Relaxed structures from a DFT study of these cases:
- tricarbonyl(trimethylenemethane)ruthenium adsorbed on bare TiN(100)
- the reaction Ru(tmm)(CO)3 → RuC7H6O3* (in which its C bonds to the surface's N; Ru(tmm)(CO)3 = tricarbonyl(trimethylenemethane)ruthenium) on bare TiN(100)
- the reaction Ru(tmm)(CO)3 → Ru(tmm)(CO)2* + CO* (Ru(tmm)(CO)3 = tricarbonyl(trimethylenemethane)ruthenium) on bare TiN(100)
- the reaction Ru(tmm)(CO)3 → C7H5O3Ru* + H* (by C-H scission, with the H going to the surface's N; Ru(tmm)(CO)3 = tricarbonyl(trimethylenemethane)ruthenium) on bare TiN(100)

They can include metastable forms and reference structures, such as a clean host or a free molecule. Learned potentials proposed many of the starting structures, and made any amorphous part.

A slab (C7H6N52O3RuTi52), relaxed in r2SCAN+rVV10 with the first 52 atoms held:
121
Lattice="10.77 0 0 0 10.77 0 0 0 27.5" pbc="T T F"
N 0 0 6
Ti 2.071 0.414 6
N 4.142 0.828 6
Ti 6.214 1.243 6
N 8.285 1.657 6
Ti 10.356 2.071 6
N 1.657 2.485 6
Ti 3.728 2.9 6
N 5.799 3.314 6
Ti 7.87 3.728 6
N 9.942 4.142 6
Ti 1.243 4.557 6
N 3.314 4.971 6
Ti 5.385 5.385 6
N 7.456 5.799 6
Ti 9.527 6.214 6
N 0.828 6.628 6
Ti 2.9 7.042 6
N 4.971 7.456 6
Ti 7.042 7.87 6
N 9.113 8.285 6
Ti 0.414 8.699 6
N 2.485 9.113 6
Ti 4.557 9.527 6
N 6.628 9.942 6
Ti 8.699 10.356 6
Ti 0 0 8.112
N 2.071 0.414 8.112
Ti 4.142 0.828 8.112
N 6.214 1.243 8.112
Ti 8.285 1.657 8.112
N 10.356 2.071 8.112
Ti 1.657 2.485 8.112
N 3.728 2.9 8.112
Ti 5.799 3.314 8.112
N 7.87 3.728 8.112
Ti 9.942 4.142 8.112
N 1.243 4.557 8.112
Ti 3.314 4.971 8.112
N 5.385 5.385 8.112
Ti 7.456 5.799 8.112
N 9.527 6.214 8.112
Ti 0.828 6.628 8.112
N 2.9 7.042 8.112
Ti 4.971 7.456 8.112
N 7.042 7.87 8.112
Ti 9.113 8.285 8.112
N 0.414 8.699 8.112
Ti 2.485 9.113 8.112
N 4.557 9.527 8.112
Ti 6.628 9.942 8.112
N 8.699 10.356 8.112
Ti 2.094 0.414 10.225
Ti 6.225 1.212 10.248
N 8.288 1.656 10.25
Ti 10.355 2.064 10.22
N 1.661 2.483 10.239
Ti 3.74 2.878 10.234
N 5.805 3.308 10.24
Ti 7.873 3.718 10.225
N 9.943 4.144 10.238
Ti 1.246 4.555 10.223
N 3.317 4.965 10.238
Ti 5.386 5.385 10.217
N 7.454 5.806 10.243
Ti 9.522 6.227 10.229
N 0.825 6.628 10.237
Ti 2.893 7.042 10.219
N 4.972 7.457 10.245
Ti 7.046 7.907 10.242
N 9.108 8.289 10.242
Ti 0.387 8.698 10.228
N 2.484 9.112 10.238
Ti 4.59 9.54 10.224
N 10.768 10.768 10.244
N 4.151 0.824 10.255
N 6.627 9.945 10.29
Ti 8.667 10.353 10.251
Ti 1.659 2.486 12.234
Ti 5.801 3.319 12.232
Ti 9.95 4.151 12.229
Ti 3.312 4.963 12.232
Ti 7.46 5.792 12.231
Ti 0.827 6.628 12.232
Ti 4.967 7.436 12.231
Ti 2.479 9.105 12.223
Ti 0.017 10.768 12.231
N 6.249 1.305 12.319
Ti 8.32 1.683 12.284
Ti 9.109 8.281 12.299
N 4.509 9.467 12.289
N 8.726 10.373 12.349
N 2.067 0.41 12.378
Ti 4.112 0.83 12.351
N 10.376 2.078 12.365
N 3.73 2.904 12.388
N 7.878 3.745 12.367
N 1.246 4.557 12.384
N 5.384 5.383 12.385
N 9.529 6.204 12.368
N 2.894 7.033 12.382
N 7.025 7.85 12.357
N 0.419 8.698 12.372
Ti 6.573 9.971 12.573
C 5.524 10.669 14.293
O 4.451 0.486 14.431
O 8.982 8.27 14.555
O 8.471 1.811 14.722
C 8.1 8.984 14.88
C 7.919 0.901 15.203
Ru 6.924 10.174 15.703
H 4.441 8.894 16.35
C 5.459 8.763 16.695
H 5.814 7.743 16.779
H 4.61 0.514 16.914
C 5.612 0.331 17.281
C 6.026 9.761 17.549
H 6.09 1.137 17.823
C 7.416 9.607 17.837
H 7.828 8.61 17.929
H 7.928 10.392 18.38

A slab (C7H6N52O3RuTi52), relaxed in r2SCAN+rVV10 with the first 52 atoms held:
121
Lattice="10.77 0 0 0 10.77 0 0 0 27.5" pbc="T T F"
N 0 0 6
Ti 2.071 0.414 6
N 4.142 0.828 6
Ti 6.214 1.243 6
N 8.285 1.657 6
Ti 10.356 2.071 6
N 1.657 2.485 6
Ti 3.728 2.9 6
N 5.799 3.314 6
Ti 7.87 3.728 6
N 9.942 4.142 6
Ti 1.243 4.557 6
N 3.314 4.971 6
Ti 5.385 5.385 6
N 7.456 5.799 6
Ti 9.527 6.214 6
N 0.828 6.628 6
Ti 2.9 7.042 6
N 4.971 7.456 6
Ti 7.042 7.87 6
N 9.113 8.285 6
Ti 0.414 8.699 6
N 2.485 9.113 6
Ti 4.557 9.527 6
N 6.628 9.942 6
Ti 8.699 10.356 6
Ti 0 0 8.112
N 2.071 0.414 8.112
Ti 4.142 0.828 8.112
N 6.214 1.243 8.112
Ti 8.285 1.657 8.112
N 10.356 2.071 8.112
Ti 1.657 2.485 8.112
N 3.728 2.9 8.112
Ti 5.799 3.314 8.112
N 7.87 3.728 8.112
Ti 9.942 4.142 8.112
N 1.243 4.557 8.112
Ti 3.314 4.971 8.112
N 5.385 5.385 8.112
Ti 7.456 5.799 8.112
N 9.527 6.214 8.112
Ti 0.828 6.628 8.112
N 2.9 7.042 8.112
Ti 4.971 7.456 8.112
N 7.042 7.87 8.112
Ti 9.113 8.285 8.112
N 0.414 8.699 8.112
Ti 2.485 9.113 8.112
N 4.557 9.527 8.112
Ti 6.628 9.942 8.112
N 8.699 10.356 8.112
Ti 2.051 0.4 10.23
N 4.139 0.827 10.237
Ti 6.216 1.245 10.216
N 8.285 1.659 10.24
Ti 10.354 2.082 10.216
N 1.658 2.489 10.238
Ti 3.731 2.898 10.212
N 5.802 3.314 10.234
Ti 7.881 3.729 10.226
N 9.941 4.144 10.244
Ti 1.229 4.575 10.238
N 3.312 4.969 10.237
Ti 5.383 5.381 10.209
N 7.457 5.798 10.234
Ti 9.543 6.214 10.226
N 0.826 6.632 10.25
Ti 2.882 7.043 10.227
N 4.971 7.454 10.236
Ti 7.049 7.871 10.229
N 9.11 8.285 10.244
N 2.488 9.111 10.242
Ti 4.549 9.524 10.229
N 6.631 9.943 10.238
Ti 8.723 10.361 10.231
N 0.001 0.004 10.278
Ti 0.416 8.691 10.265
Ti 4.148 0.845 12.229
Ti 8.256 1.663 12.236
Ti 1.679 2.516 12.232
Ti 5.799 3.313 12.23
Ti 3.339 4.969 12.23
Ti 7.443 5.774 12.224
Ti 4.995 7.439 12.236
Ti 2.607 9.111 12.249
Ti 6.607 9.953 12.233
Ti 9.931 4.127 12.297
N 9.498 6.221 12.305
Ti 0.846 6.515 12.304
N 2.912 7.036 12.346
Ti 8.998 8.251 12.254
Ti 10.747 0.159 12.355
N 2.087 0.417 12.351
N 6.213 1.248 12.386
N 10.352 2.084 12.408
N 3.737 2.897 12.381
N 7.856 3.73 12.382
N 1.272 4.533 12.372
N 5.386 5.377 12.377
N 7.036 7.865 12.399
N 4.562 9.53 12.4
N 8.685 10.354 12.358
N 0.43 8.652 12.465
C 0.388 8.856 13.842
O 0.142 10.077 14.198
O 10.171 4.602 14.607
C 10.679 5.666 14.678
C 2.404 6.966 15.288
Ru 0.545 7.309 15.3
O 3.534 6.742 15.365
H 9.01 8.954 15.716
H 8.542 7.214 16.114
C 9.307 7.981 16.091
H 0.397 9.862 16.499
C 0.634 8.885 16.897
C 10.364 7.921 17.054
H 10.112 5.791 17.407
C 0.053 6.607 17.383
H 1.507 8.806 17.534
H 0.92 6.503 18.023

A slab (C7H6N52O3RuTi52), relaxed in r2SCAN+rVV10 with the first 52 atoms held:
121
Lattice="10.77 0 0 0 10.77 0 0 0 27.5" pbc="T T F"
N 0 0 6
Ti 2.071 0.414 6
N 4.142 0.828 6
Ti 6.214 1.243 6
N 8.285 1.657 6
Ti 10.356 2.071 6
N 1.657 2.485 6
Ti 3.728 2.9 6
N 5.799 3.314 6
Ti 7.87 3.728 6
N 9.942 4.142 6
Ti 1.243 4.557 6
N 3.314 4.971 6
Ti 5.385 5.385 6
N 7.456 5.799 6
Ti 9.527 6.214 6
N 0.828 6.628 6
Ti 2.9 7.042 6
N 4.971 7.456 6
Ti 7.042 7.87 6
N 9.113 8.285 6
Ti 0.414 8.699 6
N 2.485 9.113 6
Ti 4.557 9.527 6
N 6.628 9.942 6
Ti 8.699 10.356 6
Ti 0 0 8.112
N 2.071 0.414 8.112
Ti 4.142 0.828 8.112
N 6.214 1.243 8.112
Ti 8.285 1.657 8.112
N 10.356 2.071 8.112
Ti 1.657 2.485 8.112
N 3.728 2.9 8.112
Ti 5.799 3.314 8.112
N 7.87 3.728 8.112
Ti 9.942 4.142 8.112
N 1.243 4.557 8.112
Ti 3.314 4.971 8.112
N 5.385 5.385 8.112
Ti 7.456 5.799 8.112
N 9.527 6.214 8.112
Ti 0.828 6.628 8.112
N 2.9 7.042 8.112
Ti 4.971 7.456 8.112
N 7.042 7.87 8.112
Ti 9.113 8.285 8.112
N 0.414 8.699 8.112
Ti 2.485 9.113 8.112
N 4.557 9.527 8.112
Ti 6.628 9.942 8.112
N 8.699 10.356 8.112
Ti 2.062 0.448 10.248
N 4.135 0.831 10.246
Ti 6.187 1.246 10.227
N 8.287 1.657 10.244
Ti 10.395 2.075 10.244
Ti 3.69 2.883 10.229
N 5.799 3.314 10.242
Ti 7.903 3.726 10.233
N 9.948 4.138 10.246
Ti 1.241 4.517 10.231
N 3.316 4.97 10.244
Ti 5.396 5.381 10.218
N 7.463 5.797 10.239
Ti 9.536 6.196 10.23
N 0.832 6.622 10.24
Ti 2.901 7.042 10.217
N 4.97 7.46 10.238
Ti 7.04 7.87 10.226
N 9.112 8.282 10.238
Ti 0.412 8.709 10.222
N 2.48 9.121 10.242
Ti 4.545 9.55 10.236
N 6.622 9.945 10.24
Ti 8.697 10.363 10.223
N 10.766 10.769 10.248
N 1.657 2.484 10.291
Ti 8.272 1.654 12.23
Ti 5.81 3.32 12.228
Ti 3.322 4.982 12.228
Ti 7.465 5.796 12.235
Ti 0.824 6.636 12.226
Ti 4.978 7.457 12.231
Ti 9.103 8.281 12.229
Ti 2.492 9.101 12.231
Ti 6.617 9.943 12.234
N 2.041 0.366 12.328
Ti 4.127 0.848 12.335
N 10.32 2.025 12.326
N 3.756 2.951 12.322
Ti 9.965 4.135 12.335
N 1.28 4.6 12.32
Ti 10.754 10.747 12.278
N 6.218 1.247 12.363
N 7.868 3.724 12.378
N 5.395 5.392 12.384
N 9.53 6.22 12.366
N 2.905 7.048 12.384
N 7.041 7.87 12.386
N 0.41 8.681 12.364
N 4.552 9.522 12.379
N 8.679 10.345 12.364
Ti 1.664 2.496 12.693
O 3.989 1.064 14.47
C 2.913 1.624 14.482
C 0.384 3.304 14.472
O 10.217 4.075 14.47
O 10.611 10.535 14.774
C 0.444 0.664 15.205
Ru 1.46 2.183 15.624
H 3.649 3.813 16.505
H 2.114 4.835 16.498
C 2.575 3.864 16.64
H 3.601 1.525 17.393
H 0.016 3.913 17.373
C 2.532 1.624 17.532
C 1.946 2.927 17.518
C 0.518 2.965 17.521
H 2.04 0.837 18.089
H 10.747 2.211 18.078

A slab (C7H6N52O3RuTi52), relaxed in r2SCAN+rVV10 with the first 52 atoms held:
121
Lattice="10.77 0 0 0 10.77 0 0 0 27.5" pbc="T T F"
N 0 0 6
Ti 2.071 0.414 6
N 4.142 0.828 6
Ti 6.214 1.243 6
N 8.285 1.657 6
Ti 10.356 2.071 6
N 1.657 2.485 6
Ti 3.728 2.9 6
N 5.799 3.314 6
Ti 7.87 3.728 6
N 9.942 4.142 6
Ti 1.243 4.557 6
N 3.314 4.971 6
Ti 5.385 5.385 6
N 7.456 5.799 6
Ti 9.527 6.214 6
N 0.828 6.628 6
Ti 2.9 7.042 6
N 4.971 7.456 6
Ti 7.042 7.87 6
N 9.113 8.285 6
Ti 0.414 8.699 6
N 2.485 9.113 6
Ti 4.557 9.527 6
N 6.628 9.942 6
Ti 8.699 10.356 6
Ti 0 0 8.112
N 2.071 0.414 8.112
Ti 4.142 0.828 8.112
N 6.214 1.243 8.112
Ti 8.285 1.657 8.112
N 10.356 2.071 8.112
Ti 1.657 2.485 8.112
N 3.728 2.9 8.112
Ti 5.799 3.314 8.112
N 7.87 3.728 8.112
Ti 9.942 4.142 8.112
N 1.243 4.557 8.112
Ti 3.314 4.971 8.112
N 5.385 5.385 8.112
Ti 7.456 5.799 8.112
N 9.527 6.214 8.112
Ti 0.828 6.628 8.112
N 2.9 7.042 8.112
Ti 4.971 7.456 8.112
N 7.042 7.87 8.112
Ti 9.113 8.285 8.112
N 0.414 8.699 8.112
Ti 2.485 9.113 8.112
N 4.557 9.527 8.112
Ti 6.628 9.942 8.112
N 8.699 10.356 8.112
Ti 2.071 0.407 10.22
N 4.147 0.825 10.239
Ti 6.225 1.221 10.234
N 8.291 1.651 10.24
Ti 10.359 2.061 10.225
N 1.659 2.487 10.238
Ti 3.732 2.898 10.223
N 5.802 3.308 10.238
Ti 7.871 3.728 10.217
N 9.94 4.149 10.243
Ti 1.238 4.57 10.229
N 3.31 4.971 10.237
Ti 5.379 5.385 10.219
N 7.458 5.8 10.245
Ti 9.531 6.25 10.242
N 0.823 6.632 10.242
Ti 2.872 7.041 10.228
N 4.97 7.455 10.238
Ti 7.075 7.883 10.224
N 2.483 9.111 10.244
Ti 4.58 9.527 10.225
Ti 8.711 10.326 10.248
N 0.004 10.769 10.25
N 9.112 8.288 10.29
Ti 0.383 8.696 10.251
N 6.637 9.937 10.255
Ti 4.145 0.828 12.234
Ti 8.286 1.662 12.232
Ti 1.666 2.494 12.229
Ti 5.798 3.306 12.232
Ti 9.946 4.135 12.231
Ti 3.313 4.971 12.232
Ti 7.452 5.779 12.231
Ti 4.965 7.448 12.223
Ti 2.502 9.111 12.231
Ti 0.036 0.027 12.284
Ti 0.824 6.624 12.299
N 6.995 7.81 12.289
N 0.442 8.716 12.349
N 8.734 10.418 12.319
N 2.091 0.421 12.364
N 6.216 1.248 12.389
N 10.363 2.088 12.367
N 3.732 2.9 12.384
N 7.87 3.726 12.385
N 1.244 4.547 12.368
N 5.38 5.376 12.382
N 9.51 6.193 12.357
N 2.905 7.041 12.372
N 4.552 9.523 12.377
Ti 6.599 9.942 12.352
Ti 9.057 8.315 12.571
C 8.008 9.013 14.293
O 6.933 9.598 14.432
O 0.695 6.613 14.556
O 0.188 0.157 14.717
C 10.585 7.328 14.882
C 10.406 10.017 15.197
Ru 9.411 8.522 15.702
H 6.924 7.254 16.362
C 7.944 7.122 16.705
H 8.296 6.101 16.795
H 7.103 9.647 16.911
C 8.105 9.462 17.276
C 8.515 8.123 17.552
C 9.906 7.967 17.837
H 8.587 10.27 17.813
H 10.315 6.969 17.934
H 10.421 8.752 18.375

A slab (C7H6N52O3RuTi52), relaxed in r2SCAN+rVV10 with the first 52 atoms held:
121
Lattice="10.77 0 0 0 10.77 0 0 0 27.5" pbc="T T F"
N 0 0 6
Ti 2.071 0.414 6
N 4.142 0.828 6
Ti 6.214 1.243 6
N 8.285 1.657 6
Ti 10.356 2.071 6
N 1.657 2.485 6
Ti 3.728 2.9 6
N 5.799 3.314 6
Ti 7.87 3.728 6
N 9.942 4.142 6
Ti 1.243 4.557 6
N 3.314 4.971 6
Ti 5.385 5.385 6
N 7.456 5.799 6
Ti 9.527 6.214 6
N 0.828 6.628 6
Ti 2.9 7.042 6
N 4.971 7.456 6
Ti 7.042 7.87 6
N 9.113 8.285 6
Ti 0.414 8.699 6
N 2.485 9.113 6
Ti 4.557 9.527 6
N 6.628 9.942 6
Ti 8.699 10.356 6
Ti 0 0 8.112
N 2.071 0.414 8.112
Ti 4.142 0.828 8.112
N 6.214 1.243 8.112
Ti 8.285 1.657 8.112
N 10.356 2.071 8.112
Ti 1.657 2.485 8.112
N 3.728 2.9 8.112
Ti 5.799 3.314 8.112
N 7.87 3.728 8.112
Ti 9.942 4.142 8.112
N 1.243 4.557 8.112
Ti 3.314 4.971 8.112
N 5.385 5.385 8.112
Ti 7.456 5.799 8.112
N 9.527 6.214 8.112
Ti 0.828 6.628 8.112
N 2.9 7.042 8.112
Ti 4.971 7.456 8.112
N 7.042 7.87 8.112
Ti 9.113 8.285 8.112
N 0.414 8.699 8.112
Ti 2.485 9.113 8.112
N 4.557 9.527 8.112
Ti 6.628 9.942 8.112
N 8.699 10.356 8.112
Ti 2.077 0.412 10.22
N 4.146 0.828 10.239
Ti 6.219 1.229 10.232
N 8.287 1.65 10.245
Ti 10.355 2.068 10.217
N 1.655 2.49 10.239
Ti 3.727 2.901 10.225
N 5.799 3.313 10.24
Ti 7.868 3.731 10.225
N 9.937 4.147 10.238
Ti 1.235 4.577 10.234
N 3.309 4.974 10.241
Ti 5.378 5.39 10.221
N 7.453 5.802 10.247
Ti 9.524 6.247 10.232
Ti 2.873 7.043 10.226
N 4.971 7.458 10.242
Ti 7.075 7.883 10.238
Ti 0.38 8.687 10.228
N 2.485 9.114 10.24
Ti 4.581 9.528 10.227
N 6.631 9.94 10.24
Ti 8.696 10.322 10.245
N 10.769 10.768 10.247
N 0.821 6.632 10.252
N 9.114 8.284 10.288
Ti 0.003 0.018 12.234
Ti 4.144 0.828 12.233
Ti 8.281 1.663 12.236
Ti 1.659 2.491 12.232
Ti 5.795 3.312 12.234
Ti 9.94 4.135 12.227
Ti 3.312 4.972 12.238
Ti 7.436 5.793 12.244
Ti 4.956 7.456 12.228
Ti 2.49 9.119 12.228
N 9.488 6.154 12.301
N 7.016 7.848 12.331
N 0.455 8.756 12.306
Ti 6.631 9.942 12.298
N 2.077 0.423 12.38
N 6.212 1.253 12.372
N 10.357 2.074 12.384
N 3.726 2.9 12.385
N 7.865 3.722 12.386
N 1.24 4.55 12.384
N 5.376 5.384 12.39
Ti 0.849 6.622 12.35
N 2.902 7.045 12.378
N 4.55 9.526 12.366
N 8.715 10.376 12.363
Ti 9.161 8.248 12.596
C 10.206 7.487 14.314
O 0.491 6.862 14.429
O 6.704 9.851 14.528
C 7.592 9.122 14.813
H 8.213 5.226 15.085
H 6.626 6.12 15.371
C 7.686 6.034 15.586
Ru 8.806 8.004 15.674
C 9.892 9.409 16.344
H 10.152 5.654 16.535
O 10.556 10.253 16.75
C 8.151 6.43 16.883
C 9.567 6.402 17.055
H 6.432 7.701 17.26
C 7.486 7.553 17.46
H 9.987 6.785 17.977
H 7.863 7.965 18.387

A slab (C7H6N52O3RuTi52), relaxed in r2SCAN+rVV10 with the first 52 atoms held:
121
Lattice="10.77 0 0 0 10.77 0 0 0 27.5" pbc="T T F"
N 0 0 6
Ti 2.071 0.414 6
N 4.142 0.828 6
Ti 6.214 1.243 6
N 8.285 1.657 6
Ti 10.356 2.071 6
N 1.657 2.485 6
Ti 3.728 2.9 6
N 5.799 3.314 6
Ti 7.87 3.728 6
N 9.942 4.142 6
Ti 1.243 4.557 6
N 3.314 4.971 6
Ti 5.385 5.385 6
N 7.456 5.799 6
Ti 9.527 6.214 6
N 0.828 6.628 6
Ti 2.9 7.042 6
N 4.971 7.456 6
Ti 7.042 7.87 6
N 9.113 8.285 6
Ti 0.414 8.699 6
N 2.485 9.113 6
Ti 4.557 9.527 6
N 6.628 9.942 6
Ti 8.699 10.356 6
Ti 0 0 8.112
N 2.071 0.414 8.112
Ti 4.142 0.828 8.112
N 6.214 1.243 8.112
Ti 8.285 1.657 8.112
N 10.356 2.071 8.112
Ti 1.657 2.485 8.112
N 3.728 2.9 8.112
Ti 5.799 3.314 8.112
N 7.87 3.728 8.112
Ti 9.942 4.142 8.112
N 1.243 4.557 8.112
Ti 3.314 4.971 8.112
N 5.385 5.385 8.112
Ti 7.456 5.799 8.112
N 9.527 6.214 8.112
Ti 0.828 6.628 8.112
N 2.9 7.042 8.112
Ti 4.971 7.456 8.112
N 7.042 7.87 8.112
Ti 9.113 8.285 8.112
N 0.414 8.699 8.112
Ti 2.485 9.113 8.112
N 4.557 9.527 8.112
Ti 6.628 9.942 8.112
N 8.699 10.356 8.112
Ti 2.052 0.404 10.222
N 4.143 0.827 10.247
Ti 6.227 1.214 10.247
N 8.286 1.651 10.248
Ti 10.359 2.036 10.217
N 1.656 2.486 10.237
Ti 3.73 2.902 10.227
N 5.8 3.312 10.243
Ti 7.865 3.734 10.228
N 9.939 4.138 10.236
Ti 1.236 4.573 10.23
N 3.312 4.974 10.244
Ti 5.388 5.396 10.227
Ti 9.525 6.233 10.212
Ti 2.882 7.041 10.234
Ti 0.396 8.712 10.234
N 2.487 9.113 10.247
N 6.638 9.939 10.225
N 10.768 10.767 10.249
N 7.453 5.802 10.252
N 0.822 6.635 10.251
N 4.971 7.459 10.251
Ti 7.054 7.89 10.26
N 9.114 8.286 10.279
Ti 4.587 9.53 10.254
Ti 8.703 10.337 10.263
Ti 4.144 0.839 12.237
Ti 8.289 1.664 12.241
Ti 1.653 2.489 12.228
Ti 5.799 3.318 12.238
Ti 9.942 4.141 12.218
Ti 3.297 4.973 12.245
N 9.518 6.171 12.245
Ti 4.963 7.444 12.246
Ti 2.489 9.117 12.243
N 2.09 0.424 12.344
N 10.357 2.087 12.338
Ti 7.453 5.795 12.313
Ti 0.809 6.639 12.331
N 0.438 8.729 12.327
N 6.207 1.271 12.376
N 3.724 2.902 12.384
N 7.873 3.717 12.377
N 1.235 4.547 12.359
N 5.374 5.383 12.381
N 2.894 7.044 12.387
N 7.044 7.847 12.356
Ti 9.132 8.263 12.38
N 4.525 9.523 12.375
Ti 6.628 9.933 12.357
N 8.718 10.36 12.38
Ti 10.761 10.764 12.462
C 6.393 9.851 14.494
O 7.78 6.044 14.617
C 0.043 0.29 14.687
H 0.977 0.85 14.783
C 8.691 6.787 14.783
H 9.97 0.955 14.885
C 0.613 6.286 14.886
Ru 10.215 7.771 14.932
H 2.075 9.285 15.254
O 1.278 5.454 15.36
O 6.114 9.778 15.597
C 0.033 9.924 15.601
C 1.138 9.055 15.756
H 8.677 9.999 16.026
C 9.587 9.431 16.169
H 1.245 8.497 16.682
H 9.645 8.902 17.119

A slab (C7H6N52O3RuTi52), relaxed in r2SCAN+rVV10 with the first 52 atoms held:
121
Lattice="10.77 0 0 0 10.77 0 0 0 27.5" pbc="T T F"
N 0 0 6
Ti 2.071 0.414 6
N 4.142 0.828 6
Ti 6.214 1.243 6
N 8.285 1.657 6
Ti 10.356 2.071 6
N 1.657 2.485 6
Ti 3.728 2.9 6
N 5.799 3.314 6
Ti 7.87 3.728 6
N 9.942 4.142 6
Ti 1.243 4.557 6
N 3.314 4.971 6
Ti 5.385 5.385 6
N 7.456 5.799 6
Ti 9.527 6.214 6
N 0.828 6.628 6
Ti 2.9 7.042 6
N 4.971 7.456 6
Ti 7.042 7.87 6
N 9.113 8.285 6
Ti 0.414 8.699 6
N 2.485 9.113 6
Ti 4.557 9.527 6
N 6.628 9.942 6
Ti 8.699 10.356 6
Ti 0 0 8.112
N 2.071 0.414 8.112
Ti 4.142 0.828 8.112
N 6.214 1.243 8.112
Ti 8.285 1.657 8.112
N 10.356 2.071 8.112
Ti 1.657 2.485 8.112
N 3.728 2.9 8.112
Ti 5.799 3.314 8.112
N 7.87 3.728 8.112
Ti 9.942 4.142 8.112
N 1.243 4.557 8.112
Ti 3.314 4.971 8.112
N 5.385 5.385 8.112
Ti 7.456 5.799 8.112
N 9.527 6.214 8.112
Ti 0.828 6.628 8.112
N 2.9 7.042 8.112
Ti 4.971 7.456 8.112
N 7.042 7.87 8.112
Ti 9.113 8.285 8.112
N 0.414 8.699 8.112
Ti 2.485 9.113 8.112
N 4.557 9.527 8.112
Ti 6.628 9.942 8.112
N 8.699 10.356 8.112
N 0.002 0.001 10.24
Ti 2.062 0.413 10.223
N 4.141 0.831 10.23
Ti 6.229 1.251 10.221
N 8.286 1.655 10.243
Ti 10.34 2.073 10.222
N 1.659 2.488 10.231
Ti 3.74 2.908 10.216
N 5.801 3.317 10.244
Ti 7.872 3.715 10.244
N 9.942 4.144 10.245
Ti 1.239 4.558 10.221
N 3.314 4.971 10.236
Ti 5.387 5.377 10.223
N 7.456 5.796 10.244
Ti 9.528 6.207 10.222
N 0.828 6.626 10.24
Ti 2.899 7.039 10.217
N 4.976 7.454 10.238
Ti 7.063 7.879 10.232
Ti 0.388 8.693 10.232
N 2.481 9.111 10.236
Ti 4.563 9.527 10.226
N 6.623 9.944 10.241
N 9.111 8.282 10.287
Ti 8.697 10.361 10.26
Ti 0.115 0.032 12.246
Ti 4.111 0.84 12.22
Ti 1.67 2.509 12.219
Ti 3.316 4.971 12.233
Ti 7.438 5.769 12.241
Ti 0.856 6.627 12.237
Ti 4.967 7.439 12.231
Ti 2.506 9.102 12.23
Ti 6.503 9.943 12.246
N 6.193 1.23 12.305
Ti 8.271 1.774 12.28
N 10.38 2.065 12.305
Ti 5.772 3.308 12.285
Ti 9.965 4.159 12.285
N 2.074 0.419 12.394
N 3.722 2.901 12.374
N 7.861 3.751 12.386
N 1.259 4.556 12.375
N 5.378 5.389 12.387
N 9.535 6.207 12.418
N 2.901 7.037 12.386
N 7.028 7.871 12.36
Ti 9.132 8.139 12.371
N 0.426 8.704 12.361
N 4.549 9.523 12.398
N 8.684 10.421 12.45
C 8.716 10.264 13.831
O 8.957 9.048 14.218
O 5.969 2.797 14.705
O 9.981 3.608 14.697
C 6.864 2.053 14.841
C 9.442 2.576 14.83
Ru 8.403 1.091 15.28
H 7.671 9.278 16.234
H 10.101 9.771 16.21
C 7.5 10.273 16.621
C 9.878 10.756 16.598
H 10.713 0.595 16.924
H 6.501 10.511 16.964
C 8.597 0.227 17.178
C 8.32 1.605 17.456
H 7.33 1.88 17.798
H 9.13 2.246 17.781
